Relaxed structures from a DFT study of the reaction SiH4(g) + H* → SiH3* + H2(g) (exchange with a surface group; the two bonds swap partners) at a surface Ge atom next to Si on H-covered Si(001)-2×1

They can include metastable forms and reference structures, such as a clean host or a free molecule. Learned potentials proposed many of the starting structures, and made any amorphous part.

A slab (GeH52Si112), relaxed in r2SCAN+rVV10 with the first 64 atoms held:
165
Lattice="15.3748 0 0 0 15.3748 0 0 0 32.5" pbc="T T F"
H 1.922 0.789 6
H 5.766 0.789 6
H 9.609 0.789 6
H 13.453 0.789 6
H 1.922 3.055 6
H 5.766 3.055 6
H 9.609 3.055 6
H 13.453 3.055 6
H 1.922 4.633 6
H 5.766 4.633 6
H 9.609 4.633 6
H 13.453 4.633 6
H 1.922 6.899 6
H 5.766 6.899 6
H 9.609 6.899 6
H 13.453 6.899 6
H 1.922 8.476 6
H 5.766 8.476 6
H 9.609 8.476 6
H 13.453 8.476 6
H 1.922 10.742 6
H 5.766 10.742 6
H 9.609 10.742 6
H 13.453 10.742 6
H 1.922 12.32 6
H 5.766 12.32 6
H 9.609 12.32 6
H 13.453 12.32 6
H 1.922 14.586 6
H 5.766 14.586 6
H 9.609 14.586 6
H 13.453 14.586 6
Si 1.922 1.922 6.968
Si 5.766 1.922 6.968
Si 9.609 1.922 6.968
Si 13.453 1.922 6.968
Si 1.922 5.766 6.968
Si 5.766 5.766 6.968
Si 9.609 5.766 6.968
Si 13.453 5.766 6.968
Si 1.922 9.609 6.968
Si 5.766 9.609 6.968
Si 9.609 9.609 6.968
Si 13.453 9.609 6.968
Si 1.922 13.453 6.968
Si 5.766 13.453 6.968
Si 9.609 13.453 6.968
Si 13.453 13.453 6.968
Si 0 1.922 8.327
Si 3.844 1.922 8.327
Si 7.687 1.922 8.327
Si 11.531 1.922 8.327
Si 0 5.766 8.327
Si 3.844 5.766 8.327
Si 7.687 5.766 8.327
Si 11.531 5.766 8.327
Si 0 9.609 8.327
Si 3.844 9.609 8.327
Si 7.687 9.609 8.327
Si 11.531 9.609 8.327
Si 0 13.453 8.327
Si 3.844 13.453 8.327
Si 7.687 13.453 8.327
Si 11.531 13.453 8.327
Si 3.877 0 9.684
Si 7.654 0 9.684
Si 11.564 0 9.682
Si 15.343 0.001 9.683
Si 3.876 3.843 9.683
Si 7.655 3.844 9.684
Si 11.565 3.843 9.683
Si 15.342 3.843 9.683
Si 3.878 7.688 9.686
Si 7.654 7.688 9.686
Si 11.561 7.687 9.685
Si 15.342 7.687 9.684
Si 3.877 11.531 9.684
Si 7.655 11.531 9.685
Si 11.563 11.531 9.683
Si 15.343 11.531 9.683
Si 1.922 0 10.957
Si 9.61 0 10.955
Si 1.922 3.843 10.957
Si 9.611 3.843 10.958
Si 1.922 7.688 10.959
Si 9.606 7.688 10.963
Si 1.923 11.53 10.959
Si 9.61 11.53 10.96
Si 5.765 -0.001 11.127
Si 13.453 0.002 11.122
Si 5.765 3.842 11.125
Si 13.454 3.842 11.123
Si 5.766 7.69 11.132
Si 13.452 7.686 11.123
Si 5.765 11.53 11.128
Si 13.454 11.532 11.122
Si 1.922 1.922 12.274
Si 9.61 1.921 12.273
Si 1.921 5.765 12.272
Si 9.609 5.764 12.276
Si 1.923 9.609 12.277
Si 9.606 9.61 12.281
Si 1.921 13.454 12.272
Si 9.61 13.454 12.271
Si 5.765 1.921 12.528
Si 13.453 1.922 12.526
Si 5.763 5.763 12.528
Si 13.453 5.762 12.524
Si 5.763 9.613 12.538
Si 13.453 9.609 12.521
Si 5.765 13.452 12.53
Si 13.453 13.456 12.52
Si 0.109 1.922 13.766
Si 3.734 1.921 13.768
Si 7.797 1.916 13.766
Si 11.423 1.921 13.766
Si 7.795 5.743 13.763
Si 0.107 5.764 13.765
Si 3.732 5.764 13.766
Si 11.425 5.762 13.767
Si 0.105 9.607 13.763
Si 3.731 9.61 13.779
Si 7.794 9.631 13.777
Si 11.428 9.61 13.765
Si 0.105 13.456 13.761
Si 3.732 13.454 13.769
Si 7.799 13.459 13.766
Si 11.426 13.457 13.761
Si 0.715 0 14.986
Si 3.123 0 14.988
Si 8.408 0 14.987
Si 10.816 0 14.986
Si 0.716 3.843 14.986
Si 3.124 3.843 14.987
Si 8.405 3.832 14.987
Si 10.813 3.841 14.988
Si 0.712 7.686 14.984
Si 3.119 7.683 14.989
Ge 8.407 7.682 15.025
Si 10.852 7.686 14.992
Si 0.701 11.532 14.979
Si 3.105 11.535 14.985
Si 8.423 11.547 14.986
Si 10.828 11.535 14.982
H 5.77 9.776 16.34
H 3.658 0 16.382
H 7.872 -0.001 16.381
H 11.354 -0.001 16.379
H 0.18 3.843 16.379
H 3.66 3.845 16.381
H 7.868 3.835 16.381
H 11.35 3.84 16.381
H 0.175 7.685 16.377
H 3.648 7.669 16.384
H 11.399 7.686 16.381
H 0.167 11.533 16.373
H 11.362 11.538 16.376
H 3.61 11.553 16.389
H 7.916 11.563 16.39
H 0.178 15.373 16.379
H 7.862 7.665 16.46
Si 5.759 10.065 17.796
H 5.742 11.529 18.015
H 4.55 9.458 18.402
H 6.974 9.484 18.417

A slab (GeH52Si112), relaxed in r2SCAN+rVV10 with the first 64 atoms held:
165
Lattice="15.3748 0 0 0 15.3748 0 0 0 32.5" pbc="T T F"
H 1.922 0.789 6
H 5.766 0.789 6
H 9.609 0.789 6
H 13.453 0.789 6
H 1.922 3.055 6
H 5.766 3.055 6
H 9.609 3.055 6
H 13.453 3.055 6
H 1.922 4.633 6
H 5.766 4.633 6
H 9.609 4.633 6
H 13.453 4.633 6
H 1.922 6.899 6
H 5.766 6.899 6
H 9.609 6.899 6
H 13.453 6.899 6
H 1.922 8.476 6
H 5.766 8.476 6
H 9.609 8.476 6
H 13.453 8.476 6
H 1.922 10.742 6
H 5.766 10.742 6
H 9.609 10.742 6
H 13.453 10.742 6
H 1.922 12.32 6
H 5.766 12.32 6
H 9.609 12.32 6
H 13.453 12.32 6
H 1.922 14.586 6
H 5.766 14.586 6
H 9.609 14.586 6
H 13.453 14.586 6
Si 1.922 1.922 6.968
Si 5.766 1.922 6.968
Si 9.609 1.922 6.968
Si 13.453 1.922 6.968
Si 1.922 5.766 6.968
Si 5.766 5.766 6.968
Si 9.609 5.766 6.968
Si 13.453 5.766 6.968
Si 1.922 9.609 6.968
Si 5.766 9.609 6.968
Si 9.609 9.609 6.968
Si 13.453 9.609 6.968
Si 1.922 13.453 6.968
Si 5.766 13.453 6.968
Si 9.609 13.453 6.968
Si 13.453 13.453 6.968
Si 0 1.922 8.327
Si 3.844 1.922 8.327
Si 7.687 1.922 8.327
Si 11.531 1.922 8.327
Si 0 5.766 8.327
Si 3.844 5.766 8.327
Si 7.687 5.766 8.327
Si 11.531 5.766 8.327
Si 0 9.609 8.327
Si 3.844 9.609 8.327
Si 7.687 9.609 8.327
Si 11.531 9.609 8.327
Si 0 13.453 8.327
Si 3.844 13.453 8.327
Si 7.687 13.453 8.327
Si 11.531 13.453 8.327
Si 3.876 0 9.684
Si 7.654 0 9.683
Si 11.565 0 9.683
Si 15.342 0 9.683
Si 3.877 3.844 9.684
Si 7.656 3.844 9.685
Si 11.564 3.844 9.684
Si 15.342 3.844 9.684
Si 3.877 7.687 9.686
Si 7.655 7.687 9.685
Si 11.562 7.687 9.686
Si 15.341 7.687 9.684
Si 3.876 11.532 9.683
Si 7.655 11.531 9.684
Si 11.565 11.532 9.683
Si 15.343 11.532 9.683
Si 1.922 0 10.958
Si 9.61 -0.001 10.954
Si 1.922 3.844 10.958
Si 9.611 3.846 10.961
Si 1.922 7.687 10.958
Si 9.607 7.686 10.964
Si 1.922 11.531 10.958
Si 9.611 11.531 10.957
Si 5.765 0 11.125
Si 13.454 -0.001 11.124
Si 5.766 3.843 11.125
Si 13.453 3.844 11.125
Si 5.767 7.686 11.129
Si 13.452 7.687 11.127
Si 5.765 11.532 11.124
Si 13.454 11.532 11.124
Si 1.922 1.922 12.274
Si 9.608 1.919 12.268
Si 1.921 5.765 12.274
Si 9.609 5.765 12.285
Si 1.921 9.609 12.274
Si 9.607 9.611 12.274
Si 1.922 13.453 12.274
Si 9.61 13.453 12.272
Si 5.765 1.921 12.526
Si 13.455 1.921 12.524
Si 5.766 5.763 12.531
Si 13.452 5.764 12.529
Si 5.763 9.612 12.527
Si 13.453 9.612 12.525
Si 5.765 13.453 12.526
Si 13.453 13.453 12.526
Si 0.109 1.922 13.767
Si 3.734 1.922 13.768
Si 7.797 1.916 13.762
Si 11.422 1.918 13.758
Si 7.794 5.744 13.774
Si 0.109 5.765 13.768
Si 3.733 5.765 13.769
Si 11.426 5.764 13.778
Si 0.108 9.609 13.767
Si 3.733 9.61 13.768
Si 7.793 9.632 13.762
Si 11.423 9.613 13.764
Si 0.109 13.453 13.767
Si 3.734 13.453 13.767
Si 7.797 13.459 13.765
Si 11.422 13.454 13.766
Si 0.717 0 14.986
Si 3.126 0 14.987
Si 8.406 0 14.985
Si 10.814 0.001 14.985
Si 0.716 3.843 14.988
Si 3.124 3.843 14.988
Si 8.404 3.826 14.993
Si 10.814 3.833 14.984
Si 0.716 7.687 14.987
Si 3.125 7.688 14.987
Ge 8.4 7.693 15.027
Si 10.848 7.694 14.997
Si 0.717 11.531 14.987
Si 3.125 11.532 14.987
Si 8.404 11.543 14.986
Si 10.812 11.533 14.986
H 0.181 0 16.38
H 3.661 0.001 16.381
H 7.869 0.002 16.379
H 11.351 0.005 16.378
H 0.179 3.842 16.381
H 3.66 3.843 16.382
H 7.863 3.815 16.384
H 11.367 3.806 16.37
H 0.18 7.687 16.381
H 3.659 7.688 16.381
H 11.402 7.716 16.382
H 0.18 11.531 16.38
H 3.66 11.532 16.381
H 7.866 11.539 16.38
H 11.349 11.532 16.379
H 7.842 7.705 16.457
H 9.585 5.798 17.514
H 11.788 5.62 18.496
Si 10.345 5.366 18.711
H 10.12 3.919 18.936
H 9.876 6.132 19.89

A slab (GeH52Si112), relaxed in r2SCAN+rVV10 with the first 64 atoms held:
165
Lattice="15.3748 0 0 0 15.3748 0 0 0 32.5" pbc="T T F"
H 1.922 0.789 6
H 5.766 0.789 6
H 9.609 0.789 6
H 13.453 0.789 6
H 1.922 3.055 6
H 5.766 3.055 6
H 9.609 3.055 6
H 13.453 3.055 6
H 1.922 4.633 6
H 5.766 4.633 6
H 9.609 4.633 6
H 13.453 4.633 6
H 1.922 6.899 6
H 5.766 6.899 6
H 9.609 6.899 6
H 13.453 6.899 6
H 1.922 8.476 6
H 5.766 8.476 6
H 9.609 8.476 6
H 13.453 8.476 6
H 1.922 10.742 6
H 5.766 10.742 6
H 9.609 10.742 6
H 13.453 10.742 6
H 1.922 12.32 6
H 5.766 12.32 6
H 9.609 12.32 6
H 13.453 12.32 6
H 1.922 14.586 6
H 5.766 14.586 6
H 9.609 14.586 6
H 13.453 14.586 6
Si 1.922 1.922 6.968
Si 5.766 1.922 6.968
Si 9.609 1.922 6.968
Si 13.453 1.922 6.968
Si 1.922 5.766 6.968
Si 5.766 5.766 6.968
Si 9.609 5.766 6.968
Si 13.453 5.766 6.968
Si 1.922 9.609 6.968
Si 5.766 9.609 6.968
Si 9.609 9.609 6.968
Si 13.453 9.609 6.968
Si 1.922 13.453 6.968
Si 5.766 13.453 6.968
Si 9.609 13.453 6.968
Si 13.453 13.453 6.968
Si 0 1.922 8.327
Si 3.844 1.922 8.327
Si 7.687 1.922 8.327
Si 11.531 1.922 8.327
Si 0 5.766 8.327
Si 3.844 5.766 8.327
Si 7.687 5.766 8.327
Si 11.531 5.766 8.327
Si 0 9.609 8.327
Si 3.844 9.609 8.327
Si 7.687 9.609 8.327
Si 11.531 9.609 8.327
Si 0 13.453 8.327
Si 3.844 13.453 8.327
Si 7.687 13.453 8.327
Si 11.531 13.453 8.327
Si 3.876 0 9.684
Si 7.655 0 9.684
Si 11.564 0 9.684
Si 15.342 0 9.684
Si 3.876 3.843 9.683
Si 7.655 3.844 9.684
Si 11.564 3.843 9.683
Si 15.342 3.844 9.684
Si 3.877 7.687 9.685
Si 7.654 7.687 9.684
Si 11.562 7.687 9.686
Si 15.341 7.688 9.684
Si 3.876 11.532 9.683
Si 7.656 11.531 9.684
Si 11.565 11.532 9.683
Si 15.342 11.532 9.684
Si 1.922 0 10.958
Si 9.61 0 10.958
Si 1.922 3.844 10.958
Si 9.611 3.843 10.958
Si 1.921 7.687 10.958
Si 9.607 7.687 10.961
Si 1.922 11.531 10.958
Si 9.612 11.532 10.957
Si 5.765 0 11.125
Si 13.453 0 11.126
Si 5.765 3.842 11.124
Si 13.454 3.843 11.125
Si 5.766 7.687 11.127
Si 13.452 7.688 11.126
Si 5.765 11.533 11.124
Si 13.454 11.532 11.125
Si 1.922 1.922 12.274
Si 9.609 1.922 12.274
Si 1.921 5.765 12.274
Si 9.607 5.763 12.275
Si 1.921 9.609 12.274
Si 9.609 9.612 12.275
Si 1.922 13.453 12.274
Si 9.61 13.453 12.274
Si 5.765 1.921 12.527
Si 13.453 1.922 12.527
Si 5.763 5.763 12.527
Si 13.453 5.764 12.526
Si 5.762 9.612 12.526
Si 13.453 9.611 12.526
Si 5.765 13.453 12.527
Si 13.453 13.453 12.527
Si 0.109 1.922 13.767
Si 3.734 1.922 13.768
Si 7.796 1.918 13.767
Si 11.421 1.923 13.768
Si 7.793 5.743 13.763
Si 0.108 5.765 13.767
Si 3.733 5.765 13.768
Si 11.423 5.762 13.767
Si 0.108 9.609 13.767
Si 3.733 9.61 13.768
Si 7.793 9.633 13.76
Si 11.423 9.612 13.768
Si 0.109 13.453 13.767
Si 3.734 13.453 13.767
Si 7.797 13.458 13.767
Si 11.422 13.453 13.768
Si 0.718 0 14.987
Si 3.126 0 14.987
Si 8.405 0 14.987
Si 10.814 0.001 14.987
Si 0.717 3.844 14.988
Si 3.125 3.843 14.988
Si 8.403 3.833 14.992
Si 10.812 3.842 14.99
Si 0.716 7.687 14.987
Si 3.125 7.687 14.986
Ge 8.4 7.689 15.016
Si 10.849 7.687 14.992
Si 0.717 11.531 14.987
Si 3.125 11.532 14.987
Si 8.403 11.542 14.989
Si 10.812 11.532 14.99
H 0.181 0 16.38
H 3.661 0.001 16.381
H 7.869 0 16.381
H 11.349 0.001 16.381
H 0.18 3.843 16.381
H 3.66 3.844 16.381
H 7.864 3.838 16.384
H 11.349 3.843 16.383
H 0.18 7.687 16.38
H 3.66 7.688 16.38
H 7.819 7.694 16.439
H 11.411 7.685 16.374
H 0.181 11.53 16.381
H 3.66 11.532 16.381
H 7.864 11.536 16.382
H 11.349 11.533 16.383
H 9.535 6.348 18.243
H 9.738 8.758 18.33
Si 9.254 7.558 19.052
H 7.794 7.673 19.28
H 9.95 7.451 20.356

A slab (GeH50Si112), relaxed in r2SCAN+rVV10 with the first 64 atoms held:
163
Lattice="15.3748 0 0 0 15.3748 0 0 0 32.5" pbc="T T F"
H 1.922 0.789 6
H 5.766 0.789 6
H 9.609 0.789 6
H 13.453 0.789 6
H 1.922 3.055 6
H 5.766 3.055 6
H 9.609 3.055 6
H 13.453 3.055 6
H 1.922 4.633 6
H 5.766 4.633 6
H 9.609 4.633 6
H 13.453 4.633 6
H 1.922 6.899 6
H 5.766 6.899 6
H 9.609 6.899 6
H 13.453 6.899 6
H 1.922 8.476 6
H 5.766 8.476 6
H 9.609 8.476 6
H 13.453 8.476 6
H 1.922 10.742 6
H 5.766 10.742 6
H 9.609 10.742 6
H 13.453 10.742 6
H 1.922 12.32 6
H 5.766 12.32 6
H 9.609 12.32 6
H 13.453 12.32 6
H 1.922 14.586 6
H 5.766 14.586 6
H 9.609 14.586 6
H 13.453 14.586 6
Si 1.922 1.922 6.968
Si 5.766 1.922 6.968
Si 9.609 1.922 6.968
Si 13.453 1.922 6.968
Si 1.922 5.766 6.968
Si 5.766 5.766 6.968
Si 9.609 5.766 6.968
Si 13.453 5.766 6.968
Si 1.922 9.609 6.968
Si 5.766 9.609 6.968
Si 9.609 9.609 6.968
Si 13.453 9.609 6.968
Si 1.922 13.453 6.968
Si 5.766 13.453 6.968
Si 9.609 13.453 6.968
Si 13.453 13.453 6.968
Si 0 1.922 8.327
Si 3.844 1.922 8.327
Si 7.687 1.922 8.327
Si 11.531 1.922 8.327
Si 0 5.766 8.327
Si 3.844 5.766 8.327
Si 7.687 5.766 8.327
Si 11.531 5.766 8.327
Si 0 9.609 8.327
Si 3.844 9.609 8.327
Si 7.687 9.609 8.327
Si 11.531 9.609 8.327
Si 0 13.453 8.327
Si 3.844 13.453 8.327
Si 7.687 13.453 8.327
Si 11.531 13.453 8.327
Si 3.876 0 9.683
Si 7.654 0 9.684
Si 11.564 0 9.684
Si 15.342 0 9.684
Si 3.876 3.843 9.684
Si 7.655 3.844 9.685
Si 11.564 3.843 9.683
Si 15.342 3.843 9.683
Si 3.877 7.687 9.685
Si 7.654 7.688 9.685
Si 11.562 7.687 9.685
Si 15.341 7.688 9.685
Si 3.877 11.531 9.684
Si 7.655 11.531 9.685
Si 11.565 11.532 9.682
Si 15.343 11.531 9.684
Si 1.922 0 10.958
Si 9.61 0 10.957
Si 1.922 3.844 10.958
Si 9.611 3.843 10.958
Si 1.922 7.688 10.959
Si 9.607 7.687 10.961
Si 1.923 11.531 10.959
Si 9.612 11.533 10.956
Si 5.764 0 11.125
Si 13.453 0 11.126
Si 5.765 3.843 11.126
Si 13.453 3.842 11.124
Si 5.766 7.687 11.128
Si 13.451 7.687 11.126
Si 5.765 11.531 11.126
Si 13.454 11.533 11.124
Si 1.922 1.922 12.274
Si 9.61 1.921 12.273
Si 1.921 5.765 12.274
Si 9.608 5.764 12.276
Si 1.923 9.609 12.276
Si 9.61 9.612 12.273
Si 1.921 13.453 12.274
Si 9.609 13.454 12.273
Si 5.764 1.921 12.527
Si 13.453 1.922 12.528
Si 5.763 5.764 12.529
Si 13.451 5.762 12.525
Si 5.763 9.61 12.529
Si 13.452 9.612 12.525
Si 5.764 13.454 12.526
Si 13.452 13.453 12.528
Si 0.109 1.922 13.768
Si 3.734 1.922 13.768
Si 7.796 1.917 13.764
Si 11.421 1.921 13.767
Si 7.795 5.748 13.764
Si 0.106 5.763 13.765
Si 3.732 5.766 13.77
Si 11.422 5.76 13.768
Si 0.107 9.611 13.766
Si 3.734 9.608 13.773
Si 7.798 9.627 13.758
Si 11.423 9.614 13.768
Si 0.109 13.453 13.768
Si 3.734 13.453 13.768
Si 7.796 13.458 13.765
Si 11.421 13.453 13.768
Si 0.717 0 14.987
Si 3.125 0 14.988
Si 8.405 0 14.986
Si 10.813 0 14.987
Si 0.717 3.844 14.987
Si 3.125 3.844 14.988
Si 8.401 3.833 14.987
Si 10.811 3.841 14.99
Si 0.709 7.687 14.983
Si 3.116 7.686 14.989
Ge 8.394 7.689 15.04
Si 10.843 7.687 14.986
Si 0.716 11.531 14.987
Si 3.125 11.532 14.988
Si 8.401 11.54 14.986
Si 10.81 11.534 14.99
H 0.182 0 16.381
H 3.661 0 16.381
H 7.868 0 16.379
H 11.348 0 16.381
H 0.18 3.844 16.381
H 3.663 3.845 16.381
H 7.863 3.831 16.38
H 11.348 3.841 16.383
H 0.174 7.686 16.377
H 3.636 7.684 16.387
H 11.389 7.687 16.376
H 0.18 11.53 16.381
H 3.658 11.536 16.383
H 7.861 11.536 16.378
H 11.345 11.535 16.384
H 6.067 7.907 17.216
Si 7.544 7.739 17.252
H 7.871 6.473 17.953
H 8.141 8.873 18.001
